Relaxed surfaces of SbP4O12 (P-1)

Miller indices refer to the conventional cell with roughly a = 7.4 Å, b = 7.9 Å, c = 10.0 Å, alpha = 95.2°, beta = 109.1°, gamma = 113.0°. A slab's termination, or an adsorbate's site, needn't be the most stable one. Unless it was free, the lattice is the bulk crystal's, which may come from another functional.

A (10-2) slab (72 O, 24 P and 6 Sb atoms), relaxed in r2SCAN with the first 46 atoms held:
102
Lattice="7.7335 0 0 1.4756 13.1833 0 0 0 29.0403" pbc="T T F"
O 2.854 12.329 11.571
P 4.339 12.305 11.608
O 1.594 6.458 11.715
O 3.431 0.574 11.777
O 4.838 2.658 11.753
O 1.191 9.709 12.056
O 5.278 8.163 12.409
O 7.889 2.031 12.712
O 1.563 4.115 12.688
O 4.875 11.414 12.75
O 3.615 5.543 12.894
P 2.13 5.568 12.857
P 7.984 3.347 13.309
O 6.886 4.379 13.329
O 7.479 8.456 13.605
P 8.424 9.776 13.568
O 7.413 10.956 13.579
P 5.95 8.153 13.837
O 1.493 6.166 14.159
O 4.659 0.024 14.466
O 4.211 2.513 14.528
Sb 4.994 4.689 14.52
O 5.776 6.865 14.512
O 1.789 9.729 14.498
Sb 5.731 11.281 14.52
O 1.941 12.832 14.543
O 5.328 9.354 14.574
O 0.761 3.212 14.881
P 4.037 1.225 15.203
O 2.508 0.922 15.435
O 4.05 11.605 15.461
P 3.039 12.785 15.473
O 3.101 4.999 15.712
P 2.003 6.031 15.731
O 6.372 3.834 16.146
P 7.857 3.81 16.183
O 2.099 7.347 16.328
O 6.588 11.147 16.291
O 0.691 5.263 16.352
O 4.709 1.215 16.631
O 2.538 12.852 16.985
O 0.659 2.92 17.325
O 5.149 6.72 17.287
O 6.557 8.803 17.264
P 7.124 10.256 17.433
O 8.609 10.232 17.47
O 4.945 1.522 7.145
O 0.49 3.055 7.9
O 5.413 12.599 8.08
O 3.938 10.536 8.173
P 5.003 0.619 8.265
O 7.875 13.176 8.593
P 4.218 11.819 8.764
O 4.866 3.84 8.986
O 3.012 12.812 8.954
P 0.768 3.044 9.323
P 3.496 4.14 9.322
O 2.471 2.997 9.512
O 2.917 5.486 9.493
O 4.493 1.224 9.659
O 1.161 8.672 9.774
Sb 0.772 6.291 9.863
O 4.73 8.214 9.957
O 0.376 1.75 10.136
O 8.487 11.164 10.113
Sb 9.123 13.051 10.118
O 8.093 4.227 10.209
O 4.885 11.702 10.285
P 8.295 9.723 10.612
O 6.802 6.937 10.896
P 5.831 8.107 10.884
O 6.753 9.493 10.867
P 4.841 1.306 11.196
O 6.035 0.301 11.365
O 3.952 9.077 17.675
P 5.146 8.072 17.844
O 3.185 2.441 18.144
P 4.156 1.27 18.156
O 4.71 13.068 18.174
P 3.168 12.838 18.428
O 1.895 5.15 18.831
O 6.578 10.859 18.755
O 1.878 7.628 18.905
Sb 2.34 9.51 18.922
O 2.976 11.397 18.928
O 5.258 1.164 19.083
Sb 1.482 3.087 19.177
O 1.093 0.706 19.267
O 5.494 8.154 19.381
O 7.07 3.892 19.547
O 7.517 6.381 19.528
P 6.491 5.237 19.719
P 1.486 6.334 19.717
O 5.121 5.538 20.054
O 8.451 9.749 20.086
P 7.245 10.742 20.276
O 3.587 9.385 20.447
P 4.984 8.759 20.775
O 7.524 12.025 20.867
O 6.05 9.962 20.96
O 1.764 6.323 21.141
O 5.043 7.856 21.895

A (2-10) slab (96 O, 32 P and 8 Sb atoms), relaxed in r2SCAN with the first 67 atoms held:
136
Lattice="9.941 0 0 3.413 13.9015 0 0 0 29.2638" pbc="T T F"
O 3.681 2.158 11.59
O 9.474 3.473 11.594
O 2.316 4.614 11.567
P 8.711 4.917 11.774
O 9.67 0.996 11.943
O 7.173 4.355 12.033
O 10.126 8.194 11.997
P 5.789 12.063 12.332
P 6.464 9.174 12.477
O 6.749 13.124 12.499
P 9.83 2.321 12.597
O 5.093 8.429 12.713
O 11.931 12.224 12.69
O 6.909 1.401 12.785
O 4.819 4.32 12.76
Sb 3.071 3.427 12.944
O 3.3 10.105 12.904
O 6.255 10.651 12.984
O 1.323 2.535 13.128
O 9.174 5.454 13.104
O 7.565 8.532 13.199
O 4.462 12.328 13.175
P 6.253 4.534 13.291
O 2.806 7.633 13.389
P 3.091 11.582 13.412
P 3.766 8.693 13.556
O 8.91 2.5 13.855
O 6.413 5.859 13.945
O 9.37 12.563 13.891
P 7.372 1.938 14.114
O 3.826 2.241 14.322
O 6.609 3.382 14.294
O 2.461 4.697 14.298
Sb 8.344 6.893 14.632
O 2.921 11.546 14.942
O 4.287 9.089 14.966
O 10.079 10.405 14.97
P 9.316 11.848 15.15
O 10.276 7.928 15.319
O 7.318 1.224 15.373
O 7.778 11.287 15.409
P 2.981 5.093 15.707
P 3.657 2.204 15.852
O 3.941 6.154 15.875
P 10.435 9.252 15.973
O 2.286 1.459 16.089
O 9.123 5.254 16.065
O 5.425 11.252 16.136
O 7.514 8.333 16.16
O 10.434 3.135 16.28
Sb 3.676 10.359 16.32
O 3.447 3.682 16.359
O 11.869 9.466 16.504
O 9.78 12.385 16.479
O 4.758 1.562 16.574
O 1.654 5.358 16.551
P 6.858 11.466 16.666
O 9.94 0.663 16.765
P 10.224 4.613 16.787
P 0.959 1.723 16.932
O 9.516 9.432 17.23
O 6.562 5.593 17.266
O 7.018 12.79 17.32
P 7.978 8.87 17.49
O 4.432 9.172 17.697
O 7.215 10.313 17.67
O 3.066 11.629 17.674
O 11.391 12.444 7.001
O 4.61 4.823 7.525
O 6.333 2.088 7.591
O 12.205 10.408 8.232
P 11.435 11.875 8.329
O 11.83 7.926 8.656
P 5.291 5.101 8.794
Sb 10.062 6.71 8.787
O 9.94 11.309 8.778
P 6.034 2.236 9.001
O 6.282 6.159 9.038
P 2.447 9.221 9.242
O 4.613 1.519 9.377
O 1.537 5.375 9.38
O 2.799 3.251 9.497
O 5.796 3.724 9.528
Sb 5.77 10.369 9.516
O 7.586 11.428 9.491
O 11.976 12.585 9.548
O 9.393 8.435 9.605
O 3.858 9.157 9.732
O 2.246 0.806 9.918
O 4.033 5.421 9.936
O 7.04 1.659 10.02
P 8.991 11.618 9.981
P 3.271 1.806 10.119
P 2.692 4.699 10.073
O 8.874 5.66 10.5
O 11.472 9.634 10.461
O 9.25 12.939 10.628
P 10.029 9.08 10.868
O 6.604 9.206 10.946
O 5.22 11.639 10.947
O 9.268 10.461 11.067
Sb 7.667 0.076 11.181
Sb 8.9 13.594 17.867
O 7.051 0.811 18.062
O 6.509 3.238 18.163
O 1.465 2.142 18.329
O 10.001 4.595 18.291
P 6.41 4.884 18.552
O 7.931 8.151 18.745
P 7.235 2.105 18.932
O 4.852 4.969 18.948
O 9.584 12.154 18.959
P 3.451 11.97 19.149
O 8.664 2.297 19.232
O 2.543 8.528 19.204
P 4.044 9.054 19.227
O 4.502 0.38 19.368
O 2.484 4.502 19.446
O 4.448 13 19.359
O 4.125 2.725 19.668
Sb 10.685 3.411 19.734
O 7.31 5.078 19.705
O 10.744 10.176 19.693
O 3.865 10.56 19.777
O 11.983 12.337 19.786
P 3.893 4.296 20.029
O 4.986 8.265 19.989
P 10.546 11.689 20.121
O 10.308 7.715 20.159
O 6.394 1.83 20.253
P 11.319 8.794 20.307
P 4.814 1.523 20.42
O 4.177 4.624 21.413
O 10.106 11.999 21.46
O 11.886 8.991 21.663
O 4.411 1.229 21.77

A (10-1) slab (48 O, 16 P and 4 Sb atoms), relaxed in r2SCAN with the first 29 atoms held:
68
Lattice="7.7335 0 0 -3.5181 9.6483 0 0 0 26.5099" pbc="T T F"
O 2.486 3.75 11.247
O 0.782 1.919 11.291
P 0.956 3.374 11.307
O -2.14 8.125 11.292
P -0.655 8.086 11.313
O 2.323 9.356 11.462
P 3.43 4.93 11.84
O -0.119 6.761 11.896
P 4.743 0.607 11.968
O -0.088 9.285 12.151
O 2.419 5.964 12.409
O 0.335 4.082 12.526
O 4.528 4.448 12.636
O 4.838 1.482 13.118
Sb 0.738 5.803 13.392
O 0.155 0.476 13.665
O 4.681 7.159 14.147
O 1.141 7.525 14.258
O -0.943 5.643 14.374
O 1.563 2.322 14.632
P 0.25 1.351 14.815
O 1.594 4.846 14.887
P -1.954 6.676 14.944
O 6.886 2.25 15.322
O 4.211 0.039 15.493
P 2.13 3.521 15.47
O 3.615 3.482 15.491
O -1.01 7.856 15.537
P 0.519 8.233 15.476
Sb 3.592 3.809 7.203
O -0.68 8.209 7.383
O -0.314 5.06 7.815
O 3.863 5.605 7.962
O 1.823 3.658 8.071
O 4.224 0.421 8.326
P -0.593 9.062 8.553
O 4.432 2.909 8.703
P 0.794 4.675 8.66
O 1.816 0.302 9.041
O 6.381 1.409 9.172
P 4.904 1.516 9.215
O 1.701 5.891 9.207
P 3.237 6.303 9.203
O 3.396 7.758 9.196
O -0.048 8.21 9.86
O 0.295 4.031 10.022
O 3.897 5.594 10.439
Sb -3.504 9.646 10.51
O 4.254 1.443 10.628
O 0.666 0.51 16.107
O 5.229 5.949 16.223
Sb 5.102 2.105 16.539
O 1.148 7.469 16.679
O 1.555 3.368 16.902
O 5.812 3.76 17.326
O -0.402 5.714 17.497
P 0.086 0.407 17.607
O 6.344 0.951 17.625
P -1.935 5.306 17.6
O 3.432 1.781 17.678
P 0.422 7.002 18.118
O 4.401 8.705 18.126
P 2.171 2.536 18.216
O 1 1.471 18.372
O -0.497 8.089 18.518
O 5.051 5.709 18.769
O 1.492 6.503 18.993
O 2.323 3.401 19.358

A (1-10) slab (48 O, 16 P and 4 Sb atoms), relaxed in r2SCAN with the first 30 atoms held:
68
Lattice="8.2375 0 0 -3.3882 9.3458 0 0 0 27.6363" pbc="T T F"
O 4.813 0.604 11.281
O -0.601 8.461 11.251
O 4.54 8.351 11.45
P 6.078 1.442 11.682
O 2.888 2.866 11.754
O 1.643 7.581 12.061
P 0.538 8.817 12.073
O 5.626 2.803 12.253
Sb 4.199 4.145 12.477
O 2.773 5.487 12.7
O 6.755 0.709 12.892
P 4.473 8.819 12.881
O 5.51 5.424 13.199
P 2.32 6.849 13.271
O 0.47 9.285 13.503
O 3.585 7.686 13.672
O -2.626 9.175 13.702
O 3.888 3.383 14.249
O -0.816 4.478 14.448
O 1.413 6.69 14.437
P 6.226 5.503 14.56
O 0.914 2.672 14.71
O -1.547 6.842 14.931
P -0.242 3.274 15.323
O 6.692 2.306 15.351
Sb 0.161 8.29 15.506
P 3.953 3.96 15.69
O 5.256 4.928 15.661
O 5.258 0.392 16.082
O 2.797 4.562 16.302
O 2.193 6.982 7.105
O 0.418 4.362 8.2
P 2.689 6.775 8.446
O 3.909 5.683 8.474
O 5.458 3.657 8.735
O 3.256 8.002 9.21
O 3.006 3.484 9.315
P 4.344 4.404 9.271
P 0.426 5.128 9.461
O 1.681 6.163 9.52
Sb 4.793 9.258 9.645
O -0.776 5.779 10.014
O 1.463 1.653 10.125
P 2.036 2.973 10.45
O 6.988 1.449 10.48
O 0.994 4.108 10.675
O 4.489 4.947 10.746
O 2.338 0.372 16.182
P 5.726 1.742 16.471
O 4.502 2.738 16.541
O -0.201 3.88 16.739
O 5.025 8.721 16.909
O -0.018 7.266 17.213
O 2.912 7.384 17.197
P 1.346 0.284 17.369
O 0.954 1.655 17.776
O 6.415 1.82 17.818
P 4.076 7.825 17.983
O 5.11 6.582 18.108
Sb -0.477 3.136 18.579
O 6.183 4.464 18.596
O -1.324 8.921 18.575
P -0.187 7.766 18.697
O 4.014 8.61 19.23
P 5.843 5.801 19.281
O -0.954 6.564 19.368
O 0.963 8.233 19.432
O 5.192 5.779 20.576

A (201) slab (96 O, 32 P and 8 Sb atoms), relaxed in r2SCAN with the first 72 atoms held:
136
Lattice="7.7335 0 0 1.1835 23.0627 0 0 0 28.4733" pbc="T T F"
P 1.225 4.584 11.49
O 6.724 0.286 11.615
O 6.012 9.502 11.755
O 7.74 16.918 11.819
P 0.519 0.554 11.887
P 6.301 13.413 11.96
O 4.816 13.453 11.979
O 6.512 19.656 12.024
O 2.375 22.199 12.057
O 4.998 5.898 12.163
O 5.33 16.317 12.162
P 1.874 20.708 12.315
O 4.371 3.127 12.371
O 2.972 19.779 12.387
Sb 3.437 15.174 12.621
O 1.32 4.158 12.871
P 5.001 9.64 12.926
O 3.903 10.569 12.855
O 0.693 1.387 13.079
O 1.545 14.031 13.079
O 4.5 8.149 13.184
O 8.096 10.692 13.217
O 2.059 16.895 13.262
P 8.307 16.935 13.282
P 5.172 6.731 13.355
O 6.868 13.43 13.423
O 8.596 20.846 13.487
O 6.701 7 13.626
O 4.976 1.125 13.817
P 4.466 2.701 13.752
O 6.058 21.727 13.837
Sb 6.915 19.954 13.929
O 7.67 15.719 14.04
O 7.772 18.18 14.02
P 8.18 14.143 14.105
O 5.945 9.845 14.231
O 5.779 3.415 14.434
O 5.234 19.061 14.37
P 7.475 10.113 14.502
O 4.55 6.153 14.64
O 4.037 23.012 14.595
P 5.522 22.972 14.575
O 8.147 8.696 14.673
O 3.368 2.813 14.778
O 4.22 15.457 14.778
P 7.645 7.204 14.931
O 1.01 6.276 15.002
O 3.592 12.687 14.986
Sb 1.476 1.67 15.236
O 8.276 13.717 15.486
P 4.223 19.2 15.542
O 3.124 20.128 15.47
O 7.317 0.528 15.695
O 7.648 10.946 15.694
O 3.721 17.708 15.8
O 7.318 20.251 15.833
P 6.346 3.431 15.897
O 7.831 3.391 15.878
P 4.394 16.29 15.971
O 6.09 22.989 16.038
O 6.634 7.342 16.102
O 5.923 16.559 16.242
O 4.198 10.685 16.433
P 3.688 12.26 16.367
Sb 4.953 6.45 16.544
O 4.097 8.223 16.452
O 5.81 4.677 16.636
P 6.219 0.64 16.721
O 5.708 2.215 16.655
O 5.167 19.404 16.846
O 3.272 5.558 16.985
O 5 12.974 17.05
O 6.962 7.299 7.363
O 0.18 2.784 8.5
O 7.79 5.242 8.638
Sb 0.799 0.915 8.696
P 7.175 6.786 8.701
O 6.836 0.005 9.121
O 5.721 3.845 9.22
P 7.192 3.931 9.264
O 0.746 7.535 9.365
O 6.968 19.398 9.498
O 6.285 16.576 9.749
O 6.101 6.768 9.766
O 4.702 0.988 10.154
Sb 4.239 5.509 10.231
P 5.792 0.05 10.305
O 2.385 4.44 10.512
O 6.488 21.65 10.543
O 1.166 1.15 10.615
O 2.932 7.188 10.575
P 7.143 20.17 10.702
O 7.689 3.879 10.758
P 1.443 7.383 10.779
O 8.679 20.511 11.007
P 6.434 16.193 11.135
O 6.827 12.2 11.224
O 6.955 14.639 11.228
Sb 7.761 10.39 11.252
O 0.76 6.121 11.408
O 1.097 8.522 11.68
O 2.076 1.776 17.188
P 3.602 9.46 17.211
O 3.768 15.645 17.167
P 6.7 19.701 17.166
O 2.104 9.485 17.258
O 2.489 12.332 17.311
O 7.322 18.248 17.343
Sb 0.658 11.204 17.679
P 6.558 16.872 17.714
O 6.658 9.977 18.029
O 7.575 15.852 18.048
O 6.356 0.243 18.114
O 7.234 12.792 18.127
O 1.722 4.076 18.204
P 2.277 5.562 18.192
O 1.213 6.546 18.172
O 6.907 20.576 18.303
O 5.327 6.661 18.439
P 2.206 2.575 18.505
P 5.729 12.996 18.466
O 4.255 9.467 18.628
O 3.778 2.78 18.67
O 5.432 17.136 18.664
P 5.656 10.129 19.2
O 5.202 11.673 19.181
O 5.48 14.193 19.259
O 5.393 4.405 19.508
O 3.226 5.654 19.473
O 1.505 1.99 19.642
P 4.806 5.877 19.706
O 5.782 1.939 19.984
P 4.733 2.999 19.951
O 5.965 9.63 20.516
O 5.109 6.517 20.963
O 3.977 3.119 21.224

A (-311) slab (120 O, 40 P and 10 Sb atoms), relaxed in r2SCAN with the first 92 atoms held:
170
Lattice="13.064 0 0 2.106 15.2129 0 0 0 29.188" pbc="T T F"
P 12.146 3.928 11.531
O 6.726 8.753 11.546
O 12.152 14.724 11.47
P 13.364 11.557 11.613
O 3.591 5.153 11.834
O 1.708 10.942 11.763
O 12.891 5.265 11.906
O 14.627 14.526 11.909
O 12.881 2.767 12.039
O 6.142 2.372 12.137
O 8.053 14.782 12.11
O 10.705 4.035 12.165
O 12.383 7.636 12.328
O 3.882 9.298 12.356
O 4.076 12.102 12.384
O 10.207 8.904 12.455
O 10.196 6.406 12.587
O 10.566 12.358 12.585
O 8.316 0.729 12.731
O 6.433 6.518 12.659
P 9.724 0.114 12.881
O 3.297 2.918 12.948
P 10.942 7.743 12.963
O 13.041 12.16 13.024
P 3.494 4.537 13.141
O 10.724 1.117 13.328
P 9.992 4.944 13.263
Sb 6.478 0.917 13.42
Sb 13.01 0.917 13.42
O 8.611 4.579 13.446
O 6.451 12.469 13.395
O 2.232 0.718 13.513
P 5.071 12.103 13.577
P 11.569 12.511 13.7
O 2.021 4.888 13.817
P 4.121 9.305 13.878
O 11.765 14.13 13.893
P 3.232 1.721 13.96
O 4.641 1.106 14.11
O 8.63 10.53 14.181
O 4.496 4.69 14.256
O 4.866 10.642 14.253
O 4.855 8.144 14.386
O 10.986 4.946 14.457
O 11.181 7.749 14.484
O 2.679 9.411 14.512
O 7.009 2.266 14.731
O 4.358 13.013 14.675
O 8.92 14.675 14.704
O 2.182 14.281 14.802
O 0.435 2.521 14.932
O 2.171 11.783 14.935
O 11.471 11.894 15.007
O 13.354 6.106 15.078
P 1.699 5.491 15.228
O 8.336 8.295 15.295
P 2.916 13.12 15.31
O 2.91 2.324 15.371
P 8.532 9.914 15.488
P 1.966 10.321 15.611
O 9.384 2.633 15.742
O 2.699 6.494 15.675
Sb 4.985 6.294 15.768
Sb 11.517 6.294 15.768
O 13.65 9.955 15.793
P 8.003 2.267 15.924
O 7.271 6.094 15.86
P 1.437 2.675 16.047
O 1.634 4.294 16.24
O 7.06 10.265 16.164
P 9.159 14.681 16.225
P 8.271 7.098 16.307
O 11.562 0.694 16.529
O 9.679 6.483 16.457
O 7.799 0.805 16.601
O 9.535 10.067 16.603
O 9.894 13.521 16.733
O 2.961 10.322 16.804
O 3.155 13.126 16.832
O 7.718 14.788 16.86
O 7.29 3.177 17.023
O 5.114 4.444 17.149
O 11.853 4.839 17.051
O 12.048 7.643 17.078
O 5.104 1.947 17.282
O 5.474 7.898 17.279
O 1.34 2.058 17.354
O 5.329 11.482 17.425
P 6.737 10.868 17.575
O 13.375 13.671 17.642
P 5.849 3.284 17.657
O 7.949 7.701 17.718
O 9.309 9.769 7.413
O 9.075 12.997 7.797
O 6.885 1.073 7.866
O 9.441 1.307 8.437
O 7.001 5.821 8.545
O 8.881 7.541 8.515
P 8.063 0.939 8.735
P 9.068 9.108 8.667
Sb 5.181 5.332 9.213
P 8.37 6.193 9.228
P 9.306 13.384 9.169
O 9.342 5.136 9.318
O 7.616 9.535 9.335
O 10.163 14.664 9.484
O 13.777 14.942 9.467
O 10.071 9.373 9.852
O 7.903 13.711 9.924
O 5.771 3.54 10.004
O 11.994 3.842 10.047
O 11.838 6.669 10.041
O 10.027 12.249 10.021
O 5.251 1.045 10.196
O 7.646 1.827 10.176
O 5.451 6.948 10.358
P 6.231 2.218 10.594
O 5.899 10.869 10.614
O 13.366 12.729 10.6
O 7.951 6.812 10.657
P 7.118 10.028 10.73
O 1.228 7.099 10.804
P 13.623 14.383 10.785
P 7.15 14.755 10.835
Sb 3.676 10.762 10.99
O 5.738 14.473 10.966
P 12.911 6.669 11.062
O 12.227 10.58 11.204
Sb 10.214 10.754 11.251
P 6.596 7.159 11.389
O 8.257 10.741 11.483
O 11.832 11.648 17.732
P 11.629 0.118 17.875
P 4.998 0.504 18.032
Sb 9.896 11.539 17.977
O 7.89 11.826 17.968
O 1.255 8.081 18.241
Sb 3.276 11.683 18.225
O 3.664 0.08 18.371
P 12.931 7.682 18.365
P 6.481 8.049 18.399
P 12.974 12.443 18.442
O 10.194 0.496 18.592
P 11.885 4.919 18.628
O 6.741 9.688 18.589
O 14.17 11.559 18.619
O 12.727 0.094 18.845
O 10.409 5.375 18.998
O 12.755 6.233 19.002
O 6.105 0.547 19.118
O 6.082 3.314 19.176
O 9.963 10.024 19.153
O 12.373 3.717 19.261
O 12.12 8.697 19.289
O 9.897 12.823 19.42
O 8.537 1.915 19.668
O 6.331 7.458 19.707
O 9.878 7.655 19.74
O 12.399 12.913 19.837
P 9.695 0.892 20.02
P 10.729 8.947 20.046
Sb 6.749 1.93 20.441
P 9.895 6.126 20.35
O 10.846 14.828 20.403
P 10.961 13.252 20.506
O 8.508 5.67 20.589
O 10.617 1.244 21.069
O 10.901 6.032 21.431
O 10.911 9.365 21.416
O 10.795 12.717 21.831

A (101) slab (72 O, 24 P and 6 Sb atoms), relaxed in r2SCAN with the first 43 atoms held:
102
Lattice="7.7335 0 0 1.9617 13.7545 0 0 0 28.123" pbc="T T F"
O 4.371 1.129 11.525
O 8.55 6.706 11.622
O 1.641 9.424 11.605
O 4.998 3.889 11.848
Sb 7.693 8.464 11.869
O 2.655 13.04 11.89
O 6.012 7.504 12.133
O 6.836 10.223 12.116
O 1.32 2.045 12.212
O 6.938 12.643 12.565
P 4.466 0.448 12.8
O 4.816 11.34 13.104
P 6.301 11.305 13.078
P 5.172 4.479 13.177
O 4.5 5.904 13.279
P 5.001 7.417 13.309
O 3.903 8.342 13.416
O 6.701 4.691 13.494
O 5.779 1.018 13.606
O 3.368 0.362 13.829
O 8.096 8.394 13.795
Sb 3.437 12.908 14.061
O 4.55 3.667 14.328
O 9.278 11.699 14.294
O 6.868 11.043 14.517
O 5.945 7.37 14.629
O 1.01 3.719 14.707
P 7.645 4.644 14.814
O 8.147 6.157 14.844
P 7.475 7.582 14.946
O 7.831 0.721 15.019
P 6.346 0.756 15.045
P 8.18 11.614 15.323
O 7.67 13.173 15.558
O 3.592 10.016 15.911
O 5.81 1.839 16.007
O 6.634 4.557 15.99
O 4.22 12.776 16.233
Sb 4.953 3.597 16.254
O 7.648 8.173 16.275
O 3.272 2.637 16.518
O 4.097 5.355 16.501
O 8.276 10.933 16.598
O 6.77 6.11 7.411
O 7.653 8.787 7.472
O 9.17 12.023 7.535
O 7.215 1.366 7.738
O 7.523 3.84 8.233
O 7.196 13.315 8.442
P 7.115 5.358 8.6
P 8.187 12.218 8.633
P 7.009 2.417 8.735
P 7.909 9.366 8.774
O 7.374 10.852 8.953
O 1.742 9.485 9.108
O 5.552 2.553 9.218
O 8.546 5.871 9.242
O 3.545 13.294 9.532
Sb 4.317 4.077 9.761
O 6.167 5.276 9.804
O 7.275 8.57 9.974
O 7.866 2.181 10.055
O 2.582 2.861 10.083
O 8.91 12.368 10.063
O 3.725 8.528 10.377
P 2.663 9.514 10.414
O 3.211 10.986 10.492
P 2.716 12.528 10.473
P 1.402 5.644 10.678
O 2.891 5.654 10.692
P 1.326 2.731 10.935
O 0.817 4.287 11.196
O 4.104 7.759 16.926
P 3.6 9.3 17.154
O 2.008 6.414 17.436
P 3.502 6.406 17.429
P 4.444 13.178 17.613
P 2.282 2.507 17.706
O 0.984 3.136 17.673
O 2.175 0.919 17.954
O 4.855 9.873 18.021
O 2.433 9.195 18.121
O 5.95 12.905 18.062
O 5.379 3.533 18.178
Sb 8.338 7.992 18.254
O 6.417 6.844 18.401
O 3.575 12.424 18.666
O 4.946 1.224 18.889
O 4.045 6.186 18.894
O 3.111 2.923 19.017
O 7.025 9.583 19.213
P 4.678 2.749 19.326
P 5.546 9.589 19.384
P 6.697 13.493 19.366
P 5.453 6.699 19.562
O 7.909 12.792 19.73
O 4.966 8.244 19.931
O 5.062 10.657 20.391
O 5.537 13.514 20.44
Sb 3.97 12.308 20.589
O 5.027 3.044 20.693
O 5.755 5.991 20.784

A (101) slab (72 O, 24 P and 6 Sb atoms), relaxed in r2SCAN with the first 43 atoms held:
102
Lattice="7.7335 0 0 1.9617 13.7545 0 0 0 28.123" pbc="T T F"
O 4.371 1.129 11.525
O 8.55 6.706 11.622
O 1.641 9.424 11.605
O 4.998 3.889 11.848
Sb 7.693 8.464 11.869
O 2.655 13.04 11.89
O 6.012 7.504 12.133
O 6.836 10.223 12.116
O 1.32 2.045 12.212
O 6.938 12.643 12.565
P 4.466 0.448 12.8
O 4.816 11.34 13.104
P 6.301 11.305 13.078
P 5.172 4.479 13.177
O 4.5 5.904 13.279
P 5.001 7.417 13.309
O 3.903 8.342 13.416
O 6.701 4.691 13.494
O 5.779 1.018 13.606
O 3.368 0.362 13.829
O 8.096 8.394 13.795
Sb 3.437 12.908 14.061
O 4.55 3.667 14.328
O 9.278 11.699 14.294
O 6.868 11.043 14.517
O 5.945 7.37 14.629
O 1.01 3.719 14.707
P 7.645 4.644 14.814
O 8.147 6.157 14.844
P 7.475 7.582 14.946
O 7.831 0.721 15.019
P 6.346 0.756 15.045
P 8.18 11.614 15.323
O 7.67 13.173 15.558
O 3.592 10.016 15.911
O 5.81 1.839 16.007
O 6.634 4.557 15.99
O 4.22 12.776 16.233
Sb 4.953 3.597 16.254
O 7.648 8.173 16.275
O 3.272 2.637 16.518
O 4.097 5.355 16.501
O 8.276 10.933 16.598
O 6.798 6.136 7.418
O 7.585 8.881 7.478
O 9.111 11.941 7.501
O 7.246 1.373 7.74
O 7.524 3.851 8.22
O 7.128 13.266 8.379
P 7.131 5.367 8.601
P 8.171 12.232 8.615
P 7.023 2.423 8.729
P 7.895 9.384 8.801
O 1.74 9.41 9.103
O 7.428 10.868 9.107
O 5.566 2.558 9.219
O 8.564 5.866 9.245
O 3.637 13.325 9.572
Sb 4.33 4.078 9.76
O 6.179 5.282 9.801
O 7.265 8.549 9.977
O 8.942 12.545 9.99
O 7.878 2.201 10.053
O 2.599 2.867 10.095
O 3.756 8.577 10.396
P 2.656 9.523 10.406
O 3.148 11.014 10.439
P 2.734 12.575 10.458
P 1.416 5.65 10.683
O 2.905 5.669 10.697
P 1.336 2.739 10.939
O 0.836 4.294 11.207
O 4.104 7.759 16.926
P 3.6 9.3 17.154
O 2.008 6.414 17.438
P 3.502 6.406 17.429
P 4.445 13.178 17.613
P 2.282 2.507 17.706
O 0.984 3.135 17.674
O 2.176 0.919 17.955
O 4.857 9.872 18.02
O 2.434 9.196 18.122
O 5.95 12.904 18.062
O 5.379 3.532 18.178
Sb 8.338 7.993 18.254
O 6.419 6.845 18.401
O 3.576 12.423 18.666
O 4.946 1.224 18.889
O 4.047 6.185 18.894
O 3.111 2.923 19.017
O 7.026 9.583 19.214
P 4.679 2.749 19.326
P 5.546 9.588 19.384
P 6.697 13.493 19.365
P 5.455 6.698 19.562
O 7.911 12.793 19.729
O 4.966 8.243 19.931
O 5.061 10.656 20.391
O 5.538 13.513 20.439
Sb 3.971 12.308 20.589
O 5.027 3.043 20.693
O 5.757 5.99 20.783
